Relaxed crystal structures

CaPd2Cu3 (P6/mmm), relaxed in r2SCAN:
{"group": "P6/mmm", "cell": {"a": 5.096, "c": 4.241}, "sites": [["Ca", "1a", 0, 0, 0], ["Pd", "2c", "1/3", "2/3", 0], ["Cu", "3g", 0.5, 0, 0.5]]}

CaCu3Al2 (P6/mmm), relaxed in r2SCAN:
{"group": "P6/mmm", "cell": {"a": 5.279, "c": 3.992}, "sites": [["Ca", "1a", 0, 0, 0], ["Cu", "3g", 0.5, 0, 0.5], ["Al", "2c", "1/3", "2/3", 0]]}

CaMg2Pt3 (P6/mmm), relaxed in r2SCAN:
{"group": "P6/mmm", "cell": {"a": 5.637, "c": 4.094}, "sites": [["Mg", "2c", "1/3", "2/3", 0], ["Ca", "1a", 0, 0, 0], ["Pt", "3g", 0.5, 0, 0.5]]}

BaAg3Cd2 (P6/mmm), relaxed in r2SCAN:
{"group": "P6/mmm", "cell": {"a": 6.019, "c": 4.61}, "sites": [["Ba", "1a", 0, 0, 0], ["Ag", "3g", 0.5, 0, 0.5], ["Cd", "2c", "1/3", "2/3", 0]]}
